Relaxed structures: BeAl2Te4

Superlattices of BeAl2Te4 and BeGa2Te4 were built with (110) interfaces. Each has n planes of Al and then n of Ga, and n was varied. Each stands free: its atoms and lattice relaxed, so the two kinds of layer share one in-plane lattice. The two pure crystals are given unstrained, in the same structure.

BeAl2Te4 (I-4), relaxed in HSE06 (VASP):
{"group": "I-4", "cell": {"a": 5.86, "c": 11.77}, "sites": [["Al", "2b", 0, 0, 0.5], ["Al", "2d", 0, 0.5, 0.75], ["Be", "2a", 0, 0, 0], ["Te", "8g", 0.224, 0.2513, 0.1265]]}

BeAl2Te4 (I-4), relaxed in PBEsol (GPAW):
{"group": "I-4", "cell": {"a": 5.811, "c": 11.654}, "sites": [["Al", "2b", 0, 0, 0.5], ["Al", "2d", 0, 0.5, 0.75], ["Be", "2a", 0, 0, 0], ["Te", "8g", 0.2168, 0.2561, 0.1288]]}

BeAl2Te4 (I-4), relaxed in BEEF-vdW (VASP):
{"group": "I-4", "cell": {"a": 5.925, "c": 11.9}, "sites": [["Al", "2b", 0, 0, 0.5], ["Al", "2d", 0, 0.5, 0.75], ["Be", "2a", 0, 0, 0], ["Te", "8g", 0.222, 0.2523, 0.127]]}

BeAlGaTe4 (I-4), 1 + 1 superlattice, relaxed in HSE06 (VASP):
{"group": "I-4", "cell": {"a": 5.854, "c": 11.768}, "sites": [["Al", "2c", 0, 0.5, 0.25], ["Be", "2a", 0, 0, 0], ["Ga", "2b", 0, 0, 0.5], ["Te", "8g", 0.2221, 0.2515, 0.8728]]}

BeAlGaTe4 (I-4), 1 + 1 superlattice, relaxed in PBEsol (GPAW):
{"group": "I-4", "cell": {"a": 5.797, "c": 11.636}, "sites": [["Al", "2c", 0, 0.5, 0.25], ["Be", "2a", 0, 0, 0], ["Ga", "2b", 0, 0, 0.5], ["Te", "8g", 0.2151, 0.2571, 0.8705]]}

BeAlGaTe4 (I-4), 1 + 1 superlattice, relaxed in r2SCAN (VASP):
{"group": "I-4", "cell": {"a": 5.871, "c": 11.797}, "sites": [["Al", "2c", 0, 0.5, 0.25], ["Be", "2a", 0, 0, 0], ["Ga", "2b", 0, 0, 0.5], ["Te", "8g", 0.2232, 0.2521, 0.8726]]}

BeAlGaTe4 (I-4), 1 + 1 superlattice, relaxed in BEEF-vdW (VASP):
{"group": "I-4", "cell": {"a": 5.93, "c": 11.897}, "sites": [["Al", "2c", 0, 0.5, 0.25], ["Be", "2a", 0, 0, 0], ["Ga", "2b", 0, 0, 0.5], ["Te", "8g", 0.2193, 0.2512, 0.8718]]}

BeAlGaTe4 (P1), 2 + 2 superlattice, relaxed in PBEsol (GPAW):
14
Lattice="2.3948 -6.7045 0.0004 -7.118 0.0034 0 0 0.0004 -8.2087" pbc="T T T"
Ga -2.362 -3.356 -8.208
Be -7.113 0.002 -8.201
Te 0.115 -2.45 -8.032
Te 1.266 -5.702 -6.267
Ga -3.56 -0.007 -6.166
Te -3.701 -2.635 -6.047
Te -0.021 -2.627 -4.262
Al -4.723 -6.696 -4.104
Be -2.369 -3.347 -4.11
Te -2.251 -5.797 -3.944
Te -3.491 -2.34 -2.165
Al -5.919 -3.341 -2.045
Te 1.082 -5.968 -1.935
Te -2.377 -5.992 -0.181

BeAlGaTe4 (P1), 2 + 2 superlattice, relaxed in r2SCAN (VASP):
14
Lattice="2.4261 -6.7917 0.0003 -7.2108 0.0036 0.0008 0.0009 0.0007 -8.3104" pbc="T T T"
Be -7.207 0.003 -8.302
Te 0.092 -2.478 -8.185
Te 1.273 -5.833 -6.33
Ga -3.604 -0.006 -6.235
Te -3.698 -2.639 -6.136
Te -0.033 -2.634 -4.263
Al 2.425 -6.788 -4.156
Be -2.399 -3.39 -4.163
Te -2.312 -5.868 -4.041
Te -3.548 -2.428 -2.18
Al -5.996 -3.386 -2.072
Te 1.147 -6.017 -1.976
Te -2.419 -6.045 -0.127
Ga -2.389 -3.4 0

BeAlGaTe4 (P1), 2 + 2 superlattice, relaxed in BEEF-vdW (VASP):
14
Lattice="2.4573 -6.8593 0.001 -7.2833 0.0108 -0.0003 -0.0004 0.001 -8.3842" pbc="T T T"
Be -7.279 0.011 -8.381
Te 0.112 -2.49 -8.246
Te 1.304 -5.878 -6.396
Ga -3.647 -0.013 -6.293
Te -3.749 -2.689 -6.168
Te -0.037 -2.661 -4.312
Al -4.828 -6.838 -4.189
Be -2.42 -3.42 -4.194
Te -2.326 -5.912 -4.054
Te -3.577 -2.425 -2.217
Al -6.05 -3.403 -2.094
Te 1.154 -6.076 -1.984
Te -2.444 -6.125 -0.158
Ga -2.41 -3.438 -0.001

BeGa2Te4 (I-4), relaxed in PBEsol (GPAW):
{"group": "I-4", "cell": {"a": 5.779, "c": 11.654}, "sites": [["Be", "2a", 0, 0, 0], ["Ga", "2b", 0, 0, 0.5], ["Ga", "2d", 0, 0.5, 0.75], ["Te", "8g", 0.2137, 0.2583, 0.1294]]}

BeGa2Te4 (I-4), relaxed in r2SCAN (VASP):
{"group": "I-4", "cell": {"a": 5.856, "c": 11.794}, "sites": [["Be", "2a", 0, 0, 0], ["Ga", "2b", 0, 0, 0.5], ["Ga", "2d", 0, 0.5, 0.75], ["Te", "8g", 0.2216, 0.2535, 0.1274]]}

BeGa2Te4 (I-4), relaxed in BEEF-vdW (VASP):
{"group": "I-4", "cell": {"a": 5.919, "c": 11.956}, "sites": [["Be", "2a", 0, 0, 0], ["Ga", "2b", 0, 0, 0.5], ["Ga", "2d", 0, 0.5, 0.75], ["Te", "8g", 0.2166, 0.2536, 0.1274]]}
